Relaxed surfaces of GdCo2Ni2B (Cmmm)

Miller indices refer to the conventional cell with roughly a = 5.0 Å, b = 8.7 Å, c = 6.8 Å. A slab's termination, or an adsorbate's site, needn't be the most stable one. Unless it was free, the lattice is the bulk crystal's, which may come from another functional.

A (001) slab (4 B, 8 Co, 4 Gd and 8 Ni atoms, net moment 18.6 μB), relaxed in r2SCAN with the first 12 atoms held:
24
Lattice="5.0056 0 0 2.4508 4.3646 0 0 0 27.073" pbc="T T F"
Ni 2.503 0 6.508
Ni 1.225 2.182 6.508
Co 3.728 2.182 6.571
Gd 0 0 7.741
B 2.475 1.449 7.875
B 4.981 2.916 7.875
Ni 2.503 0 9.342
Ni 1.225 2.182 9.342
Co 3.728 2.182 9.306
Gd 0 0 11.292
Co 2.654 1.554 11.292
Co 4.802 2.811 11.292
Ni 2.503 0 13.272
Ni 1.225 2.182 13.272
Co 3.728 2.182 13.326
Gd 0 0 14.736
B 2.467 1.444 14.716
B 4.99 2.921 14.716
Co 3.728 2.182 16.072
Ni 2.503 0 16.178
Ni 1.225 2.182 16.178
Co 2.702 1.582 18.07
Co 4.754 2.783 18.07
Gd 0 0 18.286

A (001) slab with H added as an adsorbate (12 B, 24 Co, 12 Gd, 1 H and 24 Ni atoms, net moment 55.5 μB), relaxed in r2SCAN with the first 36 atoms held:
73
Lattice="7.4565 4.3646 0 -0.1039 8.7292 0 0 0 27.073" pbc="T T F"
Ni 1.225 2.182 6.508
Ni -0.052 4.365 6.508
Ni 4.954 4.365 6.508
Ni 3.676 6.547 6.508
Ni 2.399 8.729 6.508
Ni 6.127 10.911 6.508
Co 3.728 2.182 6.571
Co 1.173 6.547 6.571
Co 6.179 6.547 6.571
Gd 0 0 7.741
Gd 2.451 4.365 7.741
Gd 4.902 8.729 7.741
B 2.475 1.449 7.875
B -0.024 2.916 7.875
B 4.981 2.916 7.875
B 4.926 5.813 7.875
B 2.426 7.28 7.875
B 7.377 10.178 7.875
Ni 1.225 2.182 9.342
Co 3.728 2.182 9.306
Ni -0.052 4.365 9.342
Ni 4.954 4.365 9.342
Co 1.173 6.547 9.306
Ni 3.676 6.547 9.342
Co 6.179 6.547 9.306
Ni 2.399 8.729 9.342
Ni 6.127 10.911 9.342
Gd 0 0 11.292
Co 2.654 1.554 11.292
Co 4.802 2.811 11.292
Gd 2.451 4.365 11.292
Co 0.099 5.918 11.292
Co 5.105 5.918 11.292
Co 2.248 7.176 11.292
Co 7.253 7.176 11.292
Gd 4.902 8.729 11.292
Ni 1.225 2.181 13.276
Co 3.728 2.182 13.317
Ni -0.052 4.365 13.279
Ni 4.953 4.361 13.278
Co 1.175 6.549 13.316
Ni 3.676 6.547 13.271
Co 6.178 6.545 13.316
Ni 2.4 8.733 13.278
Ni 6.128 10.913 13.276
Gd 0 0 14.722
B 2.479 1.468 14.727
Gd 2.455 4.361 14.719
B -0.066 5.834 14.721
B 4.94 5.814 14.72
B 2.413 7.28 14.72
B 7.418 7.26 14.721
Gd 4.898 8.733 14.719
B 4.873 11.625 14.727
Co 3.728 2.182 16.138
Ni -0.052 4.365 16.102
Ni 4.96 4.355 16.147
Co 1.177 6.544 16.129
Ni 3.676 6.547 16.13
Co 6.176 6.55 16.129
Ni 2.393 8.739 16.147
Ni 1.214 2.188 16.174
Ni 6.139 10.906 16.174
Co 4.867 2.904 18.098
Co 0.088 5.881 18.125
Co 4.929 5.877 18.087
Co 2.424 7.217 18.087
Co 7.265 7.213 18.125
Co 2.485 10.19 18.098
Gd 0 0 18.156
Gd 2.33 4.279 18.171
Gd 5.023 8.815 18.171
H -0.052 4.365 19.056

A (001) slab with H added as an adsorbate (12 B, 24 Co, 12 Gd, 1 H and 24 Ni atoms, net moment 56.1 μB), relaxed in r2SCAN with the first 36 atoms held:
73
Lattice="7.4565 4.3646 0 -0.1039 8.7292 0 0 0 27.073" pbc="T T F"
Ni 1.225 2.182 6.508
Ni -0.052 4.365 6.508
Ni 4.954 4.365 6.508
Ni 3.676 6.547 6.508
Ni 2.399 8.729 6.508
Ni 6.127 10.911 6.508
Co 3.728 2.182 6.571
Co 1.173 6.547 6.571
Co 6.179 6.547 6.571
Gd 0 0 7.741
Gd 2.451 4.365 7.741
Gd 4.902 8.729 7.741
B 2.475 1.449 7.875
B -0.024 2.916 7.875
B 4.981 2.916 7.875
B 4.926 5.813 7.875
B 2.426 7.28 7.875
B 7.377 10.178 7.875
Ni 1.225 2.182 9.342
Co 3.728 2.182 9.306
Ni -0.052 4.365 9.342
Ni 4.954 4.365 9.342
Co 1.173 6.547 9.306
Ni 3.676 6.547 9.342
Co 6.179 6.547 9.306
Ni 2.399 8.729 9.342
Ni 6.127 10.911 9.342
Gd 0 0 11.292
Co 2.654 1.554 11.292
Co 4.802 2.811 11.292
Gd 2.451 4.365 11.292
Co 0.099 5.918 11.292
Co 5.105 5.918 11.292
Co 2.248 7.176 11.292
Co 7.253 7.176 11.292
Gd 4.902 8.729 11.292
Ni 1.221 2.19 13.266
Co 3.721 2.195 13.313
Ni 4.95 4.372 13.266
Co 1.165 6.561 13.319
Ni 3.669 6.56 13.276
Co 6.17 6.562 13.321
Ni 2.391 8.734 13.284
Ni 7.397 8.742 13.276
Ni 6.126 10.921 13.284
B 2.471 1.464 14.712
B -0.018 2.921 14.705
B 4.97 2.927 14.712
Gd 2.436 4.39 14.719
B 4.918 5.811 14.705
B 2.414 7.277 14.73
Gd -0.101 8.724 14.742
Gd 4.882 8.762 14.748
B 7.386 10.188 14.73
Co 3.692 2.244 16.08
Co 1.168 6.556 16.135
Co 6.169 6.564 16.052
Ni 1.225 2.194 16.17
Ni 4.944 4.37 16.17
Ni 3.685 6.543 16.155
Ni 2.388 8.742 16.158
Ni 7.403 8.72 16.155
Ni 6.121 10.928 16.158
Co -0.064 5.806 18.089
Co 5.209 5.855 18.059
Co 7.258 7.054 18.059
Co 2.425 7.263 18.089
Co 2.631 10.208 18.086
Co 4.724 11.434 18.086
Gd 2.415 4.427 18.186
Gd -0.043 8.625 18.269
Gd 4.948 8.651 18.331
H 1.221 6.465 19.085

A (001) slab (12 B, 24 Co, 12 Gd and 24 Ni atoms, net moment 55.3 μB), relaxed in r2SCAN with the first 36 atoms held:
72
Lattice="7.4565 4.3646 0 -0.1039 8.7292 0 0 0 27.073" pbc="T T F"
Ni 1.225 2.182 6.508
Ni -0.052 4.365 6.508
Ni 4.954 4.365 6.508
Ni 3.676 6.547 6.508
Ni 2.399 8.729 6.508
Ni 6.127 10.911 6.508
Co 3.728 2.182 6.571
Co 1.173 6.547 6.571
Co 6.179 6.547 6.571
Gd 0 0 7.741
Gd 2.451 4.365 7.741
Gd 4.902 8.729 7.741
B 2.475 1.449 7.875
B -0.024 2.916 7.875
B 4.981 2.916 7.875
B 4.926 5.813 7.875
B 2.426 7.28 7.875
B 7.377 10.178 7.875
Ni 1.225 2.182 9.342
Co 3.728 2.182 9.306
Ni -0.052 4.365 9.342
Ni 4.954 4.365 9.342
Co 1.173 6.547 9.306
Ni 3.676 6.547 9.342
Co 6.179 6.547 9.306
Ni 2.399 8.729 9.342
Ni 6.127 10.911 9.342
Gd 0 0 11.292
Co 2.654 1.554 11.292
Co 4.802 2.811 11.292
Gd 2.451 4.365 11.292
Co 0.099 5.918 11.292
Co 5.105 5.918 11.292
Co 2.248 7.176 11.292
Co 7.253 7.176 11.292
Gd 4.902 8.729 11.292
Ni 1.226 2.189 13.28
Co 3.728 2.182 13.316
Ni -0.052 4.365 13.281
Ni 4.955 4.357 13.277
Co 1.17 6.547 13.313
Ni 3.676 6.547 13.271
Co 6.182 6.547 13.313
Ni 2.397 8.736 13.277
Ni 6.127 10.905 13.28
Gd 0 0 14.715
B 2.486 1.471 14.732
Gd 2.453 4.356 14.728
B -0.062 5.818 14.731
B 4.939 5.817 14.706
B 2.413 7.277 14.706
B 7.415 7.276 14.731
Gd 4.899 8.738 14.728
B 4.866 11.622 14.732
Ni 4.961 4.367 16.129
Co 1.185 6.55 16.125
Ni 3.676 6.547 16.113
Co 6.167 6.544 16.125
Ni 2.392 8.727 16.129
Ni 1.211 2.187 16.17
Co 3.728 2.182 16.158
Ni -0.052 4.365 16.174
Ni 6.141 10.907 16.17
Co 4.925 3.003 18.096
Co 0.124 5.928 18.103
Co 4.898 5.882 18.086
Co 2.454 7.212 18.086
Co 7.229 7.166 18.103
Co 2.428 10.091 18.096
Gd 0 0 18.177
Gd 2.349 4.191 18.191
Gd 5.004 8.903 18.191

A (001) slab with N added as an adsorbate (12 B, 24 Co, 12 Gd, 1 N and 24 Ni atoms, net moment 55.3 μB), relaxed in r2SCAN with the first 36 atoms held:
73
Lattice="7.4565 4.3646 0 -0.1039 8.7292 0 0 0 27.073" pbc="T T F"
Ni 1.225 2.182 6.508
Ni -0.052 4.365 6.508
Ni 4.954 4.365 6.508
Ni 3.676 6.547 6.508
Ni 2.399 8.729 6.508
Ni 6.127 10.911 6.508
Co 3.728 2.182 6.571
Co 1.173 6.547 6.571
Co 6.179 6.547 6.571
Gd 0 0 7.741
Gd 2.451 4.365 7.741
Gd 4.902 8.729 7.741
B 2.475 1.449 7.875
B -0.024 2.916 7.875
B 4.981 2.916 7.875
B 4.926 5.813 7.875
B 2.426 7.28 7.875
B 7.377 10.178 7.875
Ni 1.225 2.182 9.342
Co 3.728 2.182 9.306
Ni -0.052 4.365 9.342
Ni 4.954 4.365 9.342
Co 1.173 6.547 9.306
Ni 3.676 6.547 9.342
Co 6.179 6.547 9.306
Ni 2.399 8.729 9.342
Ni 6.127 10.911 9.342
Gd 0 0 11.292
Co 2.654 1.554 11.292
Co 4.802 2.811 11.292
Gd 2.451 4.365 11.292
Co 0.099 5.918 11.292
Co 5.105 5.918 11.292
Co 2.248 7.176 11.292
Co 7.253 7.176 11.292
Gd 4.902 8.729 11.292
Ni 1.222 2.19 13.3
Ni 4.964 4.357 13.272
Co 1.173 6.535 13.322
Ni 3.687 6.538 13.274
Co 6.185 6.545 13.32
Ni 2.409 8.725 13.252
Ni 7.401 8.73 13.257
Co 3.636 10.912 13.303
Ni 6.131 10.905 13.289
Gd 2.462 4.356 14.73
Gd 7.452 4.368 14.745
B -0.069 5.804 14.74
B 4.961 5.8 14.718
B 2.422 7.283 14.688
B 7.395 7.295 14.741
Gd 4.916 8.722 14.743
B 2.403 10.169 14.686
B 4.866 11.636 14.726
Ni 1.234 2.162 16.077
Ni 3.675 6.539 16.094
Co 1.178 6.565 16.089
Ni 2.406 8.729 16.115
Co 3.621 10.901 16.118
Ni -0.041 4.372 16.186
Ni 4.954 4.35 16.177
Co 6.179 6.527 16.175
Ni 6.133 10.928 16.168
Co 0.102 2.664 18.067
Co 4.778 2.8 18.093
Co 4.8 5.923 18.079
Co 0.164 6.081 18.101
Co 2.394 7.326 18.06
Co 2.423 10.128 18.075
Gd 2.389 4.362 18.282
Gd 7.246 4.373 18.292
Gd 5.201 8.744 18.268
N 0.04 4.374 18.683

A (001) slab with N added as an adsorbate (12 B, 24 Co, 12 Gd, 1 N and 24 Ni atoms, net moment 54.9 μB), relaxed in r2SCAN with the first 36 atoms held:
73
Lattice="7.4565 4.3646 0 -0.1039 8.7292 0 0 0 27.073" pbc="T T F"
Ni 1.225 2.182 6.508
Ni -0.052 4.365 6.508
Ni 4.954 4.365 6.508
Ni 3.676 6.547 6.508
Ni 2.399 8.729 6.508
Ni 6.127 10.911 6.508
Co 3.728 2.182 6.571
Co 1.173 6.547 6.571
Co 6.179 6.547 6.571
Gd 0 0 7.741
Gd 2.451 4.365 7.741
Gd 4.902 8.729 7.741
B 2.475 1.449 7.875
B -0.024 2.916 7.875
B 4.981 2.916 7.875
B 4.926 5.813 7.875
B 2.426 7.28 7.875
B 7.377 10.178 7.875
Ni 1.225 2.182 9.342
Co 3.728 2.182 9.306
Ni -0.052 4.365 9.342
Ni 4.954 4.365 9.342
Co 1.173 6.547 9.306
Ni 3.676 6.547 9.342
Co 6.179 6.547 9.306
Ni 2.399 8.729 9.342
Ni 6.127 10.911 9.342
Gd 0 0 11.292
Co 2.654 1.554 11.292
Co 4.802 2.811 11.292
Gd 2.451 4.365 11.292
Co 0.099 5.918 11.292
Co 5.105 5.918 11.292
Co 2.248 7.176 11.292
Co 7.253 7.176 11.292
Gd 4.902 8.729 11.292
Ni 1.224 2.187 13.266
Co 3.718 2.193 13.307
Ni -0.045 4.37 13.294
Ni 4.953 4.367 13.259
Ni 3.668 6.547 13.295
Co 6.182 6.545 13.306
Co 1.169 6.551 13.305
Ni 2.387 8.733 13.29
Ni 6.132 10.918 13.292
B 2.482 1.474 14.71
B 4.957 2.918 14.697
Gd 2.446 4.371 14.747
B -0.051 5.832 14.741
B 4.952 5.812 14.698
B 2.391 7.274 14.737
B 7.417 7.264 14.706
Gd -0.1 8.73 14.745
Gd 4.897 8.736 14.73
Co 3.728 2.194 16.122
Ni 4.961 4.364 16.141
Co 6.18 6.545 16.127
Ni 3.693 6.551 16.094
Ni 2.407 8.749 16.129
Ni 7.386 8.72 16.121
Ni 6.106 10.91 16.115
Ni 1.22 2.194 16.156
Co 1.176 6.553 16.196
Co 2.579 1.524 18.065
Co 4.86 2.915 18.074
Co 4.982 5.85 18.053
Co 7.316 7.181 18.078
Co 2.699 7.361 18.098
Co 7.176 10.098 18.089
Gd 2.296 4.515 18.275
Gd 0.023 8.567 18.26
Gd 4.941 8.773 18.305
N 1.194 6.563 18.677
